Relaxed crystal structures

AgMg2F5 (Cmcm), relaxed in HSE06:
{"group": "Cmcm", "cell": {"a": 3.896, "b": 10.312, "c": 10.107}, "sites": [["Ag", "4c", 0, 0.0748, 0.25], ["Mg", "8f", 0, 0.3581, 0.0604], ["F", "4c", 0, 0.3112, 0.25], ["F", "8f", 0, 0.178, 0.5348], ["F", "8f", 0, 0.4558, 0.6118]]}

AgMg2F5 (Cmmm), relaxed in HSE06:
{"group": "Cmmm", "cell": {"a": 3.905, "b": 12.662, "c": 3.92}, "sites": [["Ag", "2c", 0.5, 0, 0.5], ["Mg", "4i", 0, 0.1561, 0], ["F", "2a", 0, 0, 0], ["F", "4i", 0, 0.3186, 0], ["F", "4j", 0, 0.1399, 0.5]]}

CsCd4As3 (P4/mmm), relaxed in HSE06:
{"group": "P4/mmm", "cell": {"a": 4.55, "c": 10.983}, "sites": [["Cs", "1a", 0, 0, 0], ["Cd", "4i", 0, 0.5, 0.3391], ["As", "1b", 0, 0, 0.5], ["As", "2h", 0.5, 0.5, 0.2049]]}

SrP (P-62m), relaxed in HSE06:
{"group": "P-62m", "cell": {"a": 8.064, "c": 6.036}, "sites": [["Sr", "3f", 0.3058, 0, 0], ["Sr", "3g", 0.6407, 0, 0.5], ["P", "2e", 0, 0, 0.3136], ["P", "4h", "1/3", "2/3", 0.1911]]}

BaCd2O3 (Cmcm), relaxed in HSE06:
{"group": "Cmcm", "cell": {"a": 3.286, "b": 12.806, "c": 9.727}, "sites": [["Ba", "4c", 0, 0.5745, 0.25], ["Cd", "8f", 0, 0.33, 0.0921], ["O", "4c", 0, 0.8889, 0.25], ["O", "8f", 0, 0.1549, 0.0704]]}
